Relaxed structures: amorphous Ta38Hf32Zr30 oxide

A learned potential made each cell by melting and quenching, and DFT then relaxed it at 0 K.

A cell of the glass, with its volume free (Hf10O68Ta12Zr9), relaxed in r2SCAN+rVV10:
99
Lattice="10.8008 0 0 0 10.8008 0 0 0 10.8008" pbc="T T T"
Ta 3.473 8.165 0.337
O 10.616 10.356 0.261
O 1.443 7.988 0.398
Ta 0.056 1.544 0.622
O 3.616 10.031 0.641
O 7.686 5.258 0.655
O 9.017 1.677 0.814
Hf 7.532 3.044 0.846
O 9.949 6.394 0.899
O 5.562 3.837 0.989
Zr 5.437 0.312 1.055
O 4.053 6.529 1.186
Ta 10.434 8.382 1.248
O 3.851 1.5 1.504
O 0.16 3.305 1.584
O 8.718 8.982 1.752
O 6.174 9.369 1.85
O 1.011 0.869 2.129
O 6.472 1.731 2.261
Hf 8.801 5.638 2.432
O 3.119 8.489 2.432
O 1.707 5.522 2.598
Zr 2.758 10.542 2.552
Zr 4.707 2.976 2.654
O 8.116 3.72 2.705
O 0.551 9.299 2.83
O 7.117 6.736 3.007
O 4.521 4.987 3.145
Hf 3.27 6.603 3.13
O 10.075 7.227 3.055
Ta 7.325 8.637 3.087
Ta 0.953 3.908 3.178
O 4.596 0.02 3.318
O 2.723 3.025 3.447
O 8.975 0.864 3.6
O 10.078 4.772 3.834
Zr 10.795 0.304 3.978
O 0.387 2.252 4.239
Hf 7.815 2.285 4.314
O 6.023 3.308 4.304
O 2.167 0.238 4.524
Hf 5.975 5.311 4.543
O 8.783 9.056 4.5
O 1.991 7.351 4.639
Ta 0.191 7.892 4.611
O 6.28 9.122 4.625
O 4.522 6.874 4.826
O 6.934 0.701 5.318
O 1.292 4.296 5.271
Hf 4.952 10.778 5.254
Zr 2.228 2.352 5.409
O 7.772 5.731 5.374
O 0.276 9.585 5.464
O 4.113 1.711 5.618
O 8.786 3.074 5.945
Zr 10.193 4.727 5.909
O 10.326 6.755 5.91
Ta 7.803 9.759 6.039
O 3.705 9.425 6.161
O 5.552 4.966 6.446
Ta 3.593 7.344 6.49
O 0.907 1.144 6.588
Hf 1.838 10.072 6.777
O 7.535 8.147 7.034
O 3.135 5.689 7.108
O 1.853 7.983 7.094
O 9.075 10.462 7.132
Hf 7.082 6.057 7.289
O 6.09 10.225 7.301
O 2.595 3.066 7.459
O 0.031 3.397 7.584
O 5.205 7.484 7.588
O 8.767 4.975 7.746
O 7.656 1.74 8.01
Zr 4.309 4.237 8.024
Ta 9.063 2.981 8.15
O 4.896 2.232 8.32
O 0.485 9.513 8.292
O 2.49 0.405 8.364
Ta 1.411 1.935 8.382
Ta 6.087 0.944 8.71
O 6.209 4.879 8.852
Ta 6.288 8.657 8.855
O 0.126 5.977 8.996
O 10.178 1.418 9.07
Hf 1.047 7.7 9.054
O 7.517 7.054 9.201
Hf 9.654 10.171 9.184
O 3.037 7.874 9.332
O 7.71 9.825 9.397
O 5.297 10.224 9.679
O 3.857 4.918 9.784
Zr 9.129 5.941 9.85
O 8.812 3.685 9.895
O 9.914 8.192 10.02
O 1.439 2.244 10.265
O 5.386 7.775 10.36
O 6.509 1.54 10.498
Zr 5.501 5.566 10.673

A cell of the glass, with its volume free (Hf10O70Ta12Zr10), relaxed in r2SCAN+rVV10:
102
Lattice="10.7701 0 0 0 10.7701 0 0 0 10.7701" pbc="T T T"
O 7.271 2.44 0.195
O 9.562 0.312 0.423
Ta 0.818 3.617 0.522
O 7.02 10.464 0.624
O 4.85 1.478 0.661
O 4.556 9.108 0.705
O 6.935 7.606 0.839
Ta 2.656 9.505 0.886
O 8.246 5.357 0.991
O 9.578 8.393 0.963
O 9.874 3.066 1.385
O 0.704 5.374 1.57
Zr 6.418 1.468 1.808
O 2.215 3.169 1.805
Ta 6.174 9.116 1.759
O 0.907 9.873 1.886
Ta 9.699 10.026 1.917
Hf 8.643 6.928 2.031
O 2.597 7.881 2.167
O 5.146 3.627 2.503
O 3.088 10.498 2.719
O 0.054 1.178 2.821
Ta 1.669 6.43 2.76
O 7.975 8.977 2.809
O 8.475 0.633 2.942
O 3.164 5.329 2.933
O 5.682 10.616 2.966
Ta 9.405 2.524 3.075
O 5.296 7.997 3.145
O 7.4 2.625 3.238
O 10.45 7.117 3.226
Ta 3.39 3.448 3.315
O 8.858 4.49 3.472
O 7.268 6.322 3.516
Ta 1.382 0.137 3.692
Zr 6.602 4.387 3.827
O 10.261 9.762 4.019
O 2.35 1.857 4.06
Zr 4.163 9.351 4.093
O 10.674 3.237 4.416
O 1.852 9.136 4.544
O 4.781 2.64 4.688
O 1.651 6.645 4.764
Zr 8.001 10.252 4.808
Ta 0.13 8.056 4.895
Zr 6.415 7.359 5.024
O 2.682 4.185 5.07
O 6.23 9.322 5.146
O 5.335 5.46 5.178
O 8.616 8.252 5.213
Hf 9.533 4.714 5.348
O 0.898 0.614 5.567
O 7.659 4.014 5.742
O 4.247 7.861 5.659
O 4.024 10.598 5.712
O 6.648 0.933 5.774
O 9.251 1.251 5.803
Zr 1.405 2.679 5.888
O 10.115 6.511 5.98
Hf 3.305 5.985 6.097
Ta 4.822 1.566 6.193
O 0.033 8.935 6.636
O 10.676 3.942 6.834
O 7.339 6.678 6.758
O 3.083 2.16 6.887
O 8.555 10.005 6.918
Ta 10.407 0.19 7.101
Hf 7.828 1.89 7.207
O 5.8 2.771 7.345
Hf 3.829 9.264 7.335
Hf 8.859 7.975 7.355
Zr 6.552 4.843 7.476
O 2.507 7.634 7.48
O 2.285 4.979 7.595
O 4.678 5.652 7.646
O 0.843 1.681 7.745
O 2.041 10.174 7.976
O 8.1 3.646 8.21
O 4.326 0.548 8.274
O 9.325 1.203 8.405
Zr 0.414 5.074 8.454
O 10.428 6.957 8.515
O 5.168 8.554 8.477
O 6.932 0.814 8.73
Hf 1.062 8.46 8.661
Ta 2.421 1.286 8.839
O 10.284 9.773 8.822
O 7.843 8.562 9.046
O 7.297 5.883 9.165
O 3.537 2.788 9.347
Hf 3.759 4.866 9.287
O 5.742 4.022 9.535
Zr 5.468 1.966 9.628
Zr 8.409 10.468 9.623
Hf 6.093 7.37 9.76
O 10.087 4.243 9.923
O 1.794 4.831 10.043
O 1.218 2.179 10.188
Hf 8.004 4.178 10.232
O 4.498 6.336 10.32
O 2.612 0.125 10.412
O 1.863 8.308 10.432

A cell of the glass, with its volume free (Hf10O68Ta12Zr9), relaxed in r2SCAN+rVV10:
99
Lattice="10.8163 0 0 0 10.8163 0 0 0 10.8163" pbc="T T T"
O 9.244 8.873 0.181
O 4.421 3.659 0.365
Zr 10.584 4.582 0.43
O 3.521 7.385 0.378
O 0.617 6.522 0.617
Ta 7.552 9.703 0.573
O 2.582 1.33 0.998
Ta 2.522 3.256 1.171
O 8.865 5.492 1.209
O 5.57 9.577 1.221
Ta 3.796 10.615 1.182
O 5.989 5.729 1.493
O 0.158 0.192 1.619
O 3.211 5.206 1.695
O 0.811 3.599 1.853
Hf 2.2 7.057 1.87
O 7.565 0.121 2.025
O 7.44 8.197 2.008
O 2.784 9.224 2.115
Ta 7.671 6.34 2.317
O 6.435 2.869 2.58
O 3.652 2.838 2.716
O 4.594 0.436 2.832
Zr 5.106 4.33 2.785
O 9.356 2.228 2.856
Zr 0.2 1.148 3.35
Hf 5.988 9.701 3.334
Ta 7.659 1.74 3.384
O 0.905 7.774 3.353
O 3.411 7.03 3.548
O 6.721 5.429 3.796
O 8.918 6.53 3.901
O 1.39 2.665 4.072
O 2.014 0.151 4.163
Hf 2.368 8.973 4.275
O 7.016 0.16 4.441
Zr 3.439 1.672 4.428
O 1.396 5.431 4.483
O 9.973 0.021 4.608
O 4.145 4.324 4.558
O 4.344 9.519 4.637
O 6.509 8.257 4.676
Zr 10.631 6.973 4.994
O 7.632 2.497 5.099
Ta 3.357 5.928 5.189
Hf 7.358 6.584 5.416
O 5.019 1.546 5.559
Ta 1.075 3.79 5.616
O 10.12 3.259 5.689
O 0.67 8.761 5.656
O 5.141 6.37 5.775
O 2.972 7.767 5.931
O 8.966 7.934 6.098
O 2.452 2.389 6.185
Hf 4.947 8.381 6.245
Zr 6.818 1.158 6.355
Ta 10.285 10.11 6.355
O 10.719 5.564 6.503
O 2.522 4.981 6.675
O 7.857 5.175 6.83
O 8.465 10.627 6.82
O 0.63 0.562 6.925
O 6.067 9.975 7.066
O 6.635 7.379 7.317
Hf 9.533 4.152 7.485
O 3.329 0.3 7.815
O 8.579 2.299 7.847
O 0.771 3.377 7.751
Zr 7.927 8.911 7.853
Ta 2.013 1.596 7.966
O 4.242 8.585 8.159
O 5.978 1.507 8.295
O 9.995 9.245 8.301
Hf 1.693 5.127 8.535
O 1.226 7.161 8.455
Ta 7.078 5.826 8.659
O 3.334 2.814 8.808
Hf 4.952 10.431 8.843
O 5.598 4.512 8.982
O 8.539 7.133 8.958
O 3.389 6.046 9.119
O 8.224 4.404 9.226
O 10.524 5.311 9.236
Hf 2.795 8.062 9.419
O 0.988 1.026 9.47
Ta 5.088 2.684 9.592
O 6.792 9.587 9.597
Ta 8.343 2.26 9.732
Zr 10.434 7.499 9.679
O 6.144 6.794 9.98
O 3.538 9.789 10.244
O 1.049 8.947 10.289
O 8.616 0.432 10.355
O 1.751 4.131 10.391
O 4.84 0.968 10.512
O 6.811 2.715 10.623
O 9.883 2.802 10.578
Zr 10.714 10.59 10.573
Hf 4.614 5.722 10.696

A cell of the glass, with its volume free (Hf10O68Ta12Zr9), relaxed in r2SCAN+rVV10:
99
Lattice="10.762 0 0 0 10.762 0 0 0 10.762" pbc="T T T"
Hf 3.283 5.108 0.144
O 2.113 9.157 0.082
Hf 3.817 1.734 0.197
O 8.293 0.025 0.605
O 1.379 4.352 0.641
O 1.765 1.439 0.702
Ta 6.743 0.923 1.156
O 5.093 4.959 1.185
Zr 9.143 9.018 1.32
Hf 6.899 6.024 1.356
O 2.506 6.81 1.41
Zr 3.633 8.591 1.395
O 3.814 10.614 1.411
O 8.805 5.135 1.569
O 10.663 7.574 1.6
O 10.268 3.075 1.735
O 3.329 3.383 1.72
O 7.644 2.38 1.771
O 5.094 1.86 1.981
O 5.387 7.446 2.022
O 7.742 7.808 2.222
Zr 1.401 2.95 2.325
O 6.27 10.354 2.534
O 10.144 10.215 2.595
Ta 5.038 3.71 2.819
Hf 8.668 3.683 2.902
O 6.746 4.486 2.984
O 1.428 5.005 3.089
Ta 1.111 6.887 3.068
O 1.706 8.831 3.056
Hf 4.103 0.489 3.363
O 2.114 0.781 3.376
Ta 6.274 8.603 3.369
O 4.276 9.137 3.523
Ta 0.707 10.248 3.905
O 4.212 4.791 4.053
O 10.408 6.675 4.169
O 4.902 2.26 4.299
O 1.66 2.989 4.409
O 7.687 9.182 4.471
O 9.67 3.819 4.628
O 2.446 6.873 4.592
O 10.371 1.052 4.71
O 7.463 1.418 4.677
O 7.825 5.787 4.895
Zr 2.47 4.746 4.988
O 5.602 7.695 5.079
O 10.293 9.311 5.126
O 4.328 0.054 5.426
Zr 8.55 10.651 5.526
Zr 3.575 8.421 5.598
O 1.963 9.662 5.733
Hf 9.687 5.66 5.814
Ta 5.918 1.422 5.895
Ta 0.152 2.518 5.877
Ta 6.805 6.633 6.186
O 0.619 4.439 6.273
O 6.822 10.737 6.642
O 5.641 5.344 6.747
O 0.505 6.79 6.714
O 1.517 1.577 6.753
O 6.619 2.946 6.82
O 8.594 7.33 6.801
O 3.048 4.425 6.949
O 9.442 2.393 6.995
Zr 0.268 8.841 7.011
O 3.192 7.079 7.183
Hf 3.044 0.329 7.274
O 4.415 1.873 7.28
O 9.412 10.094 7.389
O 4.143 9.255 7.5
O 8.624 4.984 7.627
Hf 1.608 5.522 7.869
Zr 4.872 3.84 8.004
O 6.378 7.559 8.012
Ta 8.008 3.158 8.325
O 1.453 9.967 8.267
Ta 4.57 7.581 8.597
O 7.825 1.311 8.821
O 10.485 7.949 8.775
Zr 8.493 7.03 8.946
O 0.496 4.342 9.029
O 6.452 3.757 9.206
O 4.413 5.729 9.183
O 3.065 0.71 9.345
Hf 8.998 10.614 9.302
O 10.605 1.056 9.464
O 2.084 6.426 9.645
O 3.669 3.402 9.808
O 8.978 3.341 9.986
O 8.294 8.718 10.035
Ta 1.313 0.107 10.093
O 7.209 6.234 10.269
O 9.938 6.188 10.307
O 4.527 8.264 10.311
O 5.682 1.094 10.417
Hf 0.761 7.676 10.495
Ta 10.309 4.384 10.72
O 10.549 9.648 10.661
